Relaxed structures from a DFT study of N on O's site in amorphous Ga-Zn oxide (Ga:Zn = 1:1)

They can include metastable forms and reference structures, such as a clean host or a free molecule. Learned potentials proposed many of the starting structures, and made any amorphous part.

A periodic cell (Ga36NO89Zn36, charge -1), relaxed in HSE06:
162
Lattice="12.613 0 0 0 12.613 0 0 0 12.613" pbc="T T T"
O 4.518 8.749 0.041
O 12.016 10.594 0.049
O 10.393 0.628 0.119
O 2.579 10.498 0.204
Zn 6.05 6.958 0.414
O 12.592 7.447 0.54
O 8.653 10.918 0.62
O 6.63 1.116 0.801
Zn 6.714 3.119 0.9
O 6.973 8.64 1.022
O 0.836 3.14 1.086
O 8.561 3.447 1.111
Zn 9.04 5.241 1.127
O 3.938 0.184 1.218
Zn 3.967 2.204 1.33
O 11.114 5.12 1.302
Zn 8.924 8.691 1.325
Zn 0.176 1.343 1.431
Zn 9.402 1.802 1.372
Ga 3.425 9.296 1.489
Ga 4.383 5.22 1.746
Ga 12.008 11.02 1.821
O 0.785 12.23 1.865
N 5.2 3.566 1.97
Ga 5.661 12.611 1.95
Ga 0.434 7.887 2.249
O 5.648 6.514 2.295
O 11.212 2.052 2.362
O 2.697 5.22 2.394
O 8.72 6.709 2.396
O 2.248 8.219 2.447
Ga 8.757 11.476 2.39
Ga 1.851 3.663 2.537
Zn 2.551 12.359 2.548
Ga 11.473 3.837 2.556
O 6.832 11.459 2.742
Zn 6.554 9.534 2.842
O 12.321 9.5 2.836
O 10.637 11.699 2.773
O 8.706 0.718 2.896
O 2.682 2.036 2.91
O 4.585 9.697 2.864
O 8.795 9.644 3.028
Ga 7.095 6.751 3.39
Zn 10.377 6.386 3.497
O 12.32 6.727 3.51
O 5.237 0.872 3.631
O 0.389 3.97 3.643
Zn 10.564 0.769 3.707
Zn 5.882 3.722 3.733
O 10.235 4.388 3.88
Zn 7.173 0.863 4.077
O 2.812 11.328 4.131
Zn 2.445 7.754 4.346
Ga 3.81 1.799 4.423
O 6.963 8.313 4.412
O 6.92 5.331 4.546
Ga 12.241 10.023 4.643
Ga 4.17 10.242 4.599
Zn 8.491 4.108 4.687
Ga 0.531 5.522 4.668
Ga 8.918 8.964 4.748
O 7.252 2.682 4.827
O 9.568 7.236 5.03
O 4.452 3.423 5.119
O 12.589 11.768 5.119
O 2.173 6.049 5.177
O 10.548 9.866 5.258
O 0.837 8.837 5.359
O 10.423 1.644 5.477
O 2.644 1.181 5.615
Zn 1.82 12.115 5.609
Zn 10.886 3.543 5.657
O 3.527 8.778 5.67
O 5.536 10.662 5.737
O 7.687 12.586 5.769
Zn 3.276 4.726 6.057
O 12.195 4.87 6.11
Zn 11.815 0.294 6.445
Zn 5.983 2.734 6.351
Zn 6.386 5.707 6.392
Zn 6.529 8.992 6.377
O 8.335 9.674 6.426
Ga 9.028 0.927 6.521
O 9.293 4.563 6.519
Ga 9.303 6.43 6.636
Ga 1.955 9.295 6.693
Ga 6.139 12.116 6.669
O 5.261 1.106 6.937
Ga 9.922 10.443 6.889
O 4.553 5.829 7.226
O 7.639 6.954 7.163
O 2.071 10.992 7.288
O 10.111 12.217 7.306
O 0.358 1.317 7.442
Zn 2.246 1.79 7.381
O 2.406 3.717 7.444
O 6.526 4.116 7.554
Zn 4.047 7.664 7.559
Ga 11.965 5.334 7.847
O 10.778 6.759 7.763
O 8.583 1.831 8.018
Zn 8.384 3.752 8.114
O 2.244 8.217 8.147
O 5.633 8.631 8.115
O 11.017 9.806 8.199
O 5.982 11.899 8.521
O 11.257 3.882 8.715
Ga 5.08 4.718 8.738
O 3.058 0.589 8.774
Ga 4.873 0.888 8.79
O 0.829 5.817 8.826
Zn 12.336 2.188 8.949
Zn 7.073 7.47 8.988
Ga 10.732 8.174 8.958
Ga 2.358 11.54 9.046
Ga 2.001 4.335 9.078
O 4.765 2.865 9.18
Zn 5.526 10.209 9.314
Zn 9.232 0.683 9.386
Ga 1.181 7.519 9.491
Zn 11.644 11.219 9.55
O 6.238 5.819 9.747
O 9.03 7.859 9.652
O 11.149 0.753 9.808
O 3.467 5.081 9.909
O 1.205 2.989 10.02
O 8.749 4.272 9.989
O 12.199 8.229 10.086
O 3.707 10.694 10.143
O 0.881 11.275 10.098
Ga 10.552 4.214 10.404
O 9.978 10.893 10.516
O 6.791 9.349 10.651
O 5.057 0.828 10.817
Zn 8.737 9.463 10.801
O 8.193 0.262 10.949
Ga 7.221 4.791 10.918
O 2.334 7.553 10.911
Ga 4.646 2.704 10.999
O 10.985 5.83 11.176
Zn 3.119 9.233 11.292
Zn 9.334 6.832 11.358
Ga 11.522 1.364 11.501
Ga 2.943 5.904 11.525
O 11.389 3.153 11.586
O 6.249 3.405 11.571
Ga 6.597 0.341 11.759
Ga 1.384 3.021 11.882
O 1.299 5.055 11.917
O 0.647 1.054 12.044
Zn 11.724 8.812 11.997
Zn 3.929 11.848 12.008
Ga 9.475 11.871 11.966
Zn 0.968 11.614 12.074
O 3.252 2.787 12.16
O 7.773 5.99 12.229
O 9.8 8.456 12.275
Ga 6.165 9.644 12.352
O 5.791 11.402 12.455
Ga 12.263 5.706 12.552
O 4.386 5.894 12.605
